Relaxed structures: Im-3m Li(110) on P6422 TaSi2(10-11)

17 cells of Li(110) on 4 of TaSi2(10-11), with [2-2-1] along [01-1-1]; the film is strained by +2.9% and −1.0% in the plane and −1.1% along its normal. The learned potential PET-MAD placed the film on the substrate, for up to three pairs of terminations. DFT then relaxed up to 6 Å on each side of the interface, with the rest of the substrate held and the rest of the film rigid, and the same atoms of each slab alone.

The interface (Li85Si96Ta48), relaxed in r2SCAN+rVV10:
229
Lattice="-7.1508 7.7447 0 -11.918 -7.7447 0 0 0 38.4" pbc="T T F"
Si -11.881 -3.641 7.125
Si -7.114 -3.641 7.125
Si -9.498 4.104 7.125
Si -4.73 4.104 7.125
Si -17.964 -0.656 7.639
Si -13.197 -0.656 7.639
Si -8.43 -0.656 7.639
Si -3.663 -0.656 7.639
Ta -10.681 -5.861 7.761
Ta -13.065 1.884 7.761
Ta -8.298 1.884 7.761
Ta -3.531 1.884 7.761
Ta -14.306 -2.923 8.236
Ta -9.539 -2.923 8.236
Ta -4.772 -2.923 8.236
Ta -7.155 4.822 8.236
Si -13.052 -5.129 8.644
Si -8.285 -5.129 8.644
Si -10.668 2.615 8.644
Si -5.901 2.615 8.644
Ta -15.506 0.065 8.816
Ta -10.739 0.065 8.816
Ta -5.971 0.065 8.816
Ta -1.204 0.065 8.816
Si -16.694 -2.207 9.182
Si -11.927 -2.207 9.182
Si -7.16 -2.207 9.182
Si -9.543 5.537 9.182
Si -10.798 -4.397 9.937
Si -13.181 3.347 9.937
Si -8.414 3.347 9.937
Si -3.647 3.347 9.937
Si -10.778 -6.967 9.996
Si -13.162 0.778 9.996
Si -8.395 0.778 9.996
Si -3.627 0.778 9.996
Si -14.312 -1.412 10.564
Si -9.545 -1.412 10.564
Si -4.778 -1.412 10.564
Si -7.161 6.333 10.564
Si -13.055 -6.23 11.066
Ta -13.112 -3.63 11.07
Ta -8.345 -3.63 11.07
Si -15.438 1.515 11.066
Si -10.671 1.515 11.066
Si -5.904 1.515 11.066
Ta -10.729 4.114 11.07
Ta -5.961 4.114 11.07
Ta -16.682 -0.702 11.677
Ta -11.915 -0.702 11.677
Ta -7.148 -0.702 11.677
Ta -2.38 -0.702 11.677
Ta -10.724 -5.498 12.268
Si -15.443 -2.905 12.271
Si -10.676 -2.905 12.271
Si -5.909 -2.905 12.271
Ta -13.107 2.247 12.268
Ta -8.34 2.247 12.268
Ta -3.573 2.247 12.268
Si -8.293 4.84 12.271
Si -14.302 -0.008 12.755
Si -9.534 -0.008 12.755
Si -4.767 -0.008 12.755
Si -7.151 7.737 12.755
Si -13.167 -4.751 13.422
Si -8.4 -4.751 13.422
Si -13.167 -2.205 13.366
Si -8.4 -2.205 13.366
Si -3.633 -2.205 13.366
Si -10.784 2.994 13.422
Si -6.017 2.994 13.422
Si -6.017 5.54 13.366
Si -16.685 0.797 14.032
Si -11.918 0.797 14.032
Si -7.151 0.797 14.032
Si -2.384 0.797 14.032
Si -10.669 -4.053 14.53
Si -13.052 3.692 14.53
Si -8.285 3.692 14.53
Si -3.518 3.692 14.53
Ta -15.493 -1.453 14.558
Ta -10.726 -1.453 14.558
Ta -5.959 -1.453 14.558
Ta -8.343 6.291 14.558
Ta -11.914 -6.259 15.125
Ta -14.298 1.487 15.129
Ta -9.533 1.485 15.129
Ta -4.765 1.484 15.13
Ta -13.119 -3.302 15.741
Ta -8.344 -3.307 15.749
Ta -10.734 4.438 15.746
Ta -5.967 4.44 15.742
Si -17.813 -0.706 15.77
Si -13.046 -0.704 15.771
Si -8.275 -0.707 15.765
Si -3.509 -0.708 15.772
Si -9.526 -5.551 16.242
Si -7.138 2.195 16.244
Si -2.37 2.198 16.236
Si -11.91 2.195 16.255
Si -15.562 -2.541 16.922
Si -10.795 -2.539 16.917
Si -6.01 -2.548 16.933
Si -15.55 0.014 16.872
Si -10.784 0.017 16.877
Si -6.011 0.011 16.887
Si -1.25 0.02 16.87
Si -8.404 5.204 16.925
Si -11.935 -4.742 17.579
Si -14.308 3 17.59
Si -9.554 3.004 17.583
Si -4.789 3.007 17.585
Ta -17.857 0.77 18.035
Ta -13.086 0.767 18.049
Ta -8.323 0.773 18.022
Ta -3.55 0.788 18.015
Si -13.078 -1.841 18.098
Si -8.301 -1.834 18.092
Si -3.533 -1.842 18.11
Si -5.922 5.905 18.105
Ta -14.314 -4.088 18.591
Ta -9.549 -4.082 18.586
Ta -7.156 3.656 18.609
Ta -11.933 3.664 18.663
Ta -15.48 -1.09 19.154
Ta -10.701 -1.097 19.156
Ta -5.921 -1.106 19.193
Ta -8.316 6.668 19.154
Si -13.025 -6.269 19.312
Si -15.424 1.467 19.274
Si -10.635 1.462 19.301
Si -5.885 1.454 19.311
Si -9.529 4.392 19.748
Si -11.975 -3.321 19.765
Si -7.245 -3.317 19.752
Si -4.811 4.425 19.776
Si -3.45 -0.317 20.315
Si -10.746 -5.596 20.405
Si -12.969 -0.379 20.4
Si -17.791 -0.307 20.412
Si -8.205 -0.311 20.358
Si -13.168 2.054 20.446
Si -8.364 2.132 20.405
Si -3.596 2.134 20.422
Li -14.586 -2.942 21.245
Li -9.92 -3.014 21.279
Li -7.485 4.96 21.337
Li -12.985 -4.853 21.526
Li -8.306 -4.89 21.465
Li -10.608 2.829 21.523
Li -5.951 2.889 21.49
Li -5.549 -3.418 21.566
Li -15.183 0.208 21.642
Li -10.463 0.136 21.675
Li -5.505 0.143 21.788
Li -1.234 0.197 21.753
Li -10.29 5.625 21.927
Li -7.578 -1.942 22.043
Li -16.887 -1.91 22.082
Li -12.211 -1.91 22.303
Li -8.11 1.066 22.722
Li -10.537 -6.555 22.754
Li -12.946 1.232 22.986
Li -3.603 2.144 23.042
Li -10.711 -4.03 24.045
Li -8.464 3.893 24.05
Li -7.613 -4.317 24.218
Li -14.212 -2.803 24.301
Li -9.205 -1.501 24.308
Li -11.538 3.913 24.322
Li -7.108 6.833 24.253
Li -6.038 -1.406 24.394
Li -3.101 -0.639 24.394
Li -5.333 4.375 24.384
Li -13.062 -5.691 24.465
Li -15.753 -0.062 24.504
Li -10.387 1.202 24.516
Li -6.151 1.509 24.505
Li -11.022 -6.557 26.785
Li -12.424 -3.824 26.785
Li -9.479 -3.368 26.785
Li -6.535 -2.913 26.785
Li -16.77 -1.546 26.785
Li -13.826 -1.09 26.785
Li -10.882 -0.635 26.785
Li -7.937 -0.179 26.785
Li -4.993 0.276 26.785
Li -2.048 0.732 26.785
Li -15.228 1.643 26.785
Li -12.284 2.099 26.785
Li -9.339 2.554 26.785
Li -6.395 3.01 26.785
Li -3.45 3.465 26.785
Li -10.741 5.288 26.785
Li -7.797 5.743 26.785
Li -13.193 -5.413 29.18
Li -10.249 -4.958 29.18
Li -7.304 -4.502 29.18
Li -14.595 -2.68 29.18
Li -11.651 -2.224 29.18
Li -8.706 -1.769 29.18
Li -5.762 -1.313 29.18
Li -2.817 -0.858 29.18
Li -15.997 0.053 29.18
Li -13.053 0.509 29.18
Li -10.108 0.964 29.18
Li -7.164 1.42 29.18
Li -4.22 1.876 29.18
Li -11.511 3.698 29.18
Li -8.566 4.153 29.18
Li -5.622 4.609 29.18
Li -7.024 7.342 29.18
Li -11.034 -6.541 31.521
Li -12.437 -3.807 31.521
Li -9.492 -3.352 31.521
Li -6.548 -2.896 31.521
Li -16.783 -1.529 31.521
Li -13.839 -1.074 31.521
Li -10.894 -0.618 31.521
Li -7.95 -0.163 31.521
Li -5.005 0.293 31.521
Li -2.061 0.748 31.521
Li -15.241 1.66 31.521
Li -12.296 2.115 31.521
Li -9.352 2.571 31.521
Li -6.407 3.026 31.521
Li -3.463 3.482 31.521
Li -10.754 5.304 31.521
Li -7.81 5.76 31.521

The strained slab of Im-3m Li(110) alone (Li85), relaxed in r2SCAN+rVV10:
85
Lattice="-7.1508 7.7447 0 -11.918 -7.7447 0 0 0 23.04" pbc="T T F"
Li -10.974 -6.504 6.787
Li -12.376 -3.77 6.787
Li -9.432 -3.315 6.787
Li -6.487 -2.859 6.787
Li -16.723 -1.492 6.787
Li -13.778 -1.037 6.787
Li -10.834 -0.581 6.787
Li -7.89 -0.126 6.787
Li -4.945 0.33 6.787
Li -2.001 0.785 6.787
Li -15.181 1.697 6.787
Li -12.236 2.152 6.787
Li -9.292 2.608 6.787
Li -6.347 3.063 6.787
Li -3.403 3.519 6.787
Li -10.694 5.341 6.787
Li -7.749 5.797 6.787
Li -13.133 -5.377 9.127
Li -10.189 -4.921 9.127
Li -7.245 -4.466 9.127
Li -14.536 -2.643 9.127
Li -11.591 -2.188 9.127
Li -8.647 -1.732 9.127
Li -5.702 -1.277 9.127
Li -2.758 -0.821 9.127
Li -15.938 0.09 9.127
Li -12.993 0.546 9.127
Li -10.049 1.001 9.127
Li -7.104 1.457 9.127
Li -4.16 1.912 9.127
Li -11.451 3.735 9.127
Li -8.507 4.19 9.127
Li -5.562 4.646 9.127
Li -6.964 7.379 9.127
Li -10.96 -6.521 11.517
Li -12.363 -3.788 11.517
Li -9.418 -3.332 11.517
Li -6.474 -2.877 11.517
Li -16.709 -1.51 11.517
Li -13.765 -1.055 11.517
Li -10.82 -0.599 11.517
Li -7.876 -0.143 11.517
Li -4.931 0.312 11.517
Li -1.987 0.768 11.517
Li -15.167 1.679 11.517
Li -12.222 2.134 11.517
Li -9.278 2.59 11.517
Li -6.333 3.046 11.517
Li -3.389 3.501 11.517
Li -10.68 5.323 11.517
Li -7.735 5.779 11.517
Li -13.132 -5.378 13.912
Li -10.187 -4.922 13.912
Li -7.243 -4.467 13.912
Li -14.534 -2.644 13.912
Li -11.589 -2.189 13.912
Li -8.645 -1.733 13.912
Li -5.701 -1.278 13.912
Li -2.756 -0.822 13.912
Li -15.936 0.089 13.912
Li -12.992 0.545 13.912
Li -10.047 1 13.912
Li -7.103 1.456 13.912
Li -4.158 1.911 13.912
Li -11.449 3.734 13.912
Li -8.505 4.189 13.912
Li -5.56 4.645 13.912
Li -6.963 7.378 13.912
Li -10.973 -6.505 16.253
Li -12.375 -3.772 16.253
Li -9.431 -3.316 16.253
Li -6.486 -2.86 16.253
Li -16.722 -1.494 16.253
Li -13.777 -1.038 16.253
Li -10.833 -0.583 16.253
Li -7.888 -0.127 16.253
Li -4.944 0.329 16.253
Li -1.999 0.784 16.253
Li -15.179 1.695 16.253
Li -12.235 2.151 16.253
Li -9.29 2.606 16.253
Li -6.346 3.062 16.253
Li -3.402 3.518 16.253
Li -10.693 5.34 16.253
Li -7.748 5.795 16.253

The interface (Li85Si96Ta48), relaxed in r2SCAN+rVV10:
229
Lattice="-7.1508 7.7447 0 -11.918 -7.7447 0 0 0 38.4" pbc="T T F"
Si -15.489 -3.34 7.02
Si -10.722 -3.34 7.02
Si -5.955 -3.34 7.02
Si -8.338 4.405 7.02
Si -14.296 -1.218 7.395
Si -9.529 -1.218 7.395
Si -4.762 -1.218 7.395
Si -7.146 6.527 7.395
Si -13.19 -6.195 8.015
Ta -13.084 -3.616 8.046
Ta -8.316 -3.616 8.046
Si -15.574 1.55 8.015
Si -10.807 1.55 8.015
Si -6.039 1.55 8.015
Ta -10.7 4.128 8.046
Ta -5.933 4.129 8.046
Ta -16.701 -0.74 8.545
Ta -11.934 -0.74 8.545
Ta -7.167 -0.74 8.545
Ta -2.4 -0.74 8.545
Ta -10.752 -5.452 9.15
Ta -13.136 2.293 9.15
Ta -8.368 2.293 9.15
Ta -3.601 2.293 9.15
Si -15.416 -2.886 9.337
Si -10.648 -2.886 9.337
Si -5.881 -2.886 9.337
Si -8.265 4.859 9.337
Si -11.923 -7.727 9.59
Si -14.306 0.018 9.59
Si -9.539 0.018 9.59
Si -4.772 0.018 9.59
Si -13.172 -4.752 10.33
Si -8.405 -4.752 10.33
Si -13.168 -2.179 10.287
Si -8.4 -2.179 10.287
Si -3.633 -2.179 10.287
Si -10.788 2.993 10.33
Si -6.021 2.993 10.33
Si -6.017 5.566 10.287
Si -16.702 0.805 10.911
Si -11.935 0.805 10.911
Si -7.168 0.805 10.911
Si -2.401 0.804 10.911
Si -10.671 -4.058 11.48
Ta -15.485 -1.414 11.463
Ta -10.718 -1.414 11.463
Ta -5.951 -1.414 11.463
Si -13.055 3.687 11.48
Si -8.287 3.687 11.48
Si -3.52 3.687 11.48
Ta -8.334 6.331 11.463
Ta -11.92 -6.245 12.04
Ta -14.304 1.5 12.04
Ta -9.537 1.5 12.04
Ta -4.769 1.5 12.04
Ta -13.11 -3.301 12.611
Ta -8.343 -3.301 12.611
Si -17.819 -0.702 12.639
Si -13.052 -0.702 12.639
Si -8.285 -0.702 12.639
Si -3.518 -0.702 12.639
Ta -10.726 4.444 12.611
Ta -5.959 4.444 12.611
Si -9.534 -5.551 13.137
Si -11.918 2.193 13.137
Si -7.151 2.193 13.137
Si -2.384 2.193 13.137
Si -15.551 -0.004 13.748
Si -10.784 -0.004 13.748
Si -6.017 -0.004 13.748
Si -1.249 -0.004 13.748
Si -15.551 -2.55 13.804
Si -10.784 -2.55 13.804
Si -6.017 -2.55 13.804
Si -8.4 5.195 13.804
Si -11.918 -4.747 14.414
Si -14.302 2.998 14.414
Si -9.534 2.998 14.414
Si -4.767 2.998 14.414
Si -13.052 -1.852 14.912
Si -8.285 -1.852 14.912
Si -3.518 -1.852 14.912
Ta -17.877 0.747 14.94
Ta -13.11 0.748 14.94
Ta -8.343 0.748 14.94
Ta -3.575 0.748 14.94
Si -5.902 5.893 14.912
Ta -9.54 -4.051 15.527
Ta -14.302 -4.041 15.531
Ta -11.915 3.702 15.527
Ta -7.156 3.692 15.533
Si -13.06 -6.254 16.123
Ta -15.483 -1.116 16.119
Ta -10.719 -1.121 16.132
Ta -5.941 -1.119 16.107
Si -10.674 1.498 16.118
Si -5.909 1.499 16.142
Ta -8.327 6.619 16.131
Si -15.444 1.498 16.151
Si -11.925 -3.355 16.639
Si -7.17 -3.353 16.646
Si -9.534 4.389 16.646
Si -4.79 4.395 16.662
Si -13.204 2.222 17.204
Si -3.673 2.226 17.206
Si -10.794 -5.529 17.258
Si -3.604 -0.356 17.284
Si -17.931 -0.347 17.299
Si -13.152 -0.345 17.282
Si -8.402 -0.347 17.291
Si -8.408 2.216 17.267
Si -9.562 -2.567 18.015
Si -14.278 -2.534 18.008
Si -4.731 -2.536 17.974
Si -7.178 5.177 18.038
Ta -13.167 -4.802 18.346
Si -15.405 0.372 18.437
Si -10.59 0.394 18.401
Si -5.872 0.358 18.393
Si -1.06 0.38 18.425
Ta -10.773 2.952 18.362
Ta -8.38 -4.816 18.479
Ta -5.998 2.918 18.482
Ta -7.136 -1.844 18.927
Ta -16.669 -1.829 18.964
Ta -11.95 -1.769 19.063
Ta -9.567 5.981 19.121
Ta -12.978 1.138 19.463
Ta -3.454 1.121 19.457
Si -13.136 3.686 19.515
Ta -10.641 -6.643 19.551
Si -10.931 -4.072 19.648
Ta -8.236 1.075 19.561
Si -3.603 3.686 19.598
Si -8.526 3.657 19.703
Si -4.86 -1.081 20.043
Si -14.352 -1.053 20.076
Si -9.3 -1.345 20.226
Si -6.945 6.48 20.218
Si -5.702 1.425 20.841
Si -11.022 0.131 20.89
Si -15.198 1.616 20.861
Si -1.526 0.193 20.978
Li -12.786 -5.025 21.342
Li -10.4 2.576 21.349
Li -7.874 -3.489 21.368
Li -5.701 4.326 21.352
Li -4.867 -2.974 21.705
Li -6.849 -0.749 21.723
Li -16.331 -0.596 21.718
Li -10.036 -5.061 21.935
Li -14.491 -2.73 21.894
Li -11.151 -2.332 21.877
Li -8.662 5.293 21.911
Li -3.699 -0.399 22.085
Li -13.279 0.08 22.121
Li -7.606 2.387 22.106
Li -3.678 2.42 22.059
Li -9.206 0.006 22.481
Li -18.696 0.158 22.49
Li -15.324 1.811 23.756
Li -5.422 0.935 24.01
Li -2.029 1.165 24.148
Li -12.474 2.65 24.139
Li -12.553 -3.486 24.267
Li -9.49 -2.895 24.305
Li -6.683 -2.285 24.323
Li -9.496 3.087 24.345
Li -3.809 -2.027 24.435
Li -11.22 -0.18 24.352
Li -6.487 3.702 24.382
Li -15.474 -3.817 24.514
Li -16.996 -1.174 24.523
Li -8.047 6.245 24.506
Li -11.04 -5.955 24.636
Li -14.124 -0.885 24.56
Li -8.098 0.358 24.802
Li -11.957 -7.668 26.841
Li -13.36 -4.934 26.841
Li -10.415 -4.479 26.841
Li -7.471 -4.023 26.841
Li -14.762 -2.201 26.841
Li -11.817 -1.745 26.841
Li -8.873 -1.29 26.841
Li -5.928 -0.834 26.841
Li -2.984 -0.379 26.841
Li -16.164 0.533 26.841
Li -13.219 0.988 26.841
Li -10.275 1.444 26.841
Li -7.33 1.899 26.841
Li -4.386 2.355 26.841
Li -11.677 4.177 26.841
Li -8.733 4.633 26.841
Li -5.788 5.088 26.841
Li -11.184 -6.069 29.236
Li -15.531 -3.791 29.236
Li -12.587 -3.335 29.236
Li -9.642 -2.88 29.236
Li -6.698 -2.424 29.236
Li -3.753 -1.968 29.236
Li -16.933 -1.057 29.236
Li -13.989 -0.602 29.236
Li -11.044 -0.146 29.236
Li -8.1 0.309 29.236
Li -5.155 0.765 29.236
Li -2.211 1.221 29.236
Li -15.391 2.132 29.236
Li -12.446 2.587 29.236
Li -9.502 3.043 29.236
Li -6.557 3.498 29.236
Li -7.96 6.232 29.236
Li -11.97 -7.651 31.577
Li -13.372 -4.918 31.577
Li -10.428 -4.462 31.577
Li -7.483 -4.007 31.577
Li -14.774 -2.184 31.577
Li -11.83 -1.729 31.577
Li -8.886 -1.273 31.577
Li -5.941 -0.818 31.577
Li -2.997 -0.362 31.577
Li -16.177 0.549 31.577
Li -13.232 1.004 31.577
Li -10.288 1.46 31.577
Li -7.343 1.916 31.577
Li -4.399 2.371 31.577
Li -11.69 4.193 31.577
Li -8.745 4.649 31.577
Li -5.801 5.105 31.577
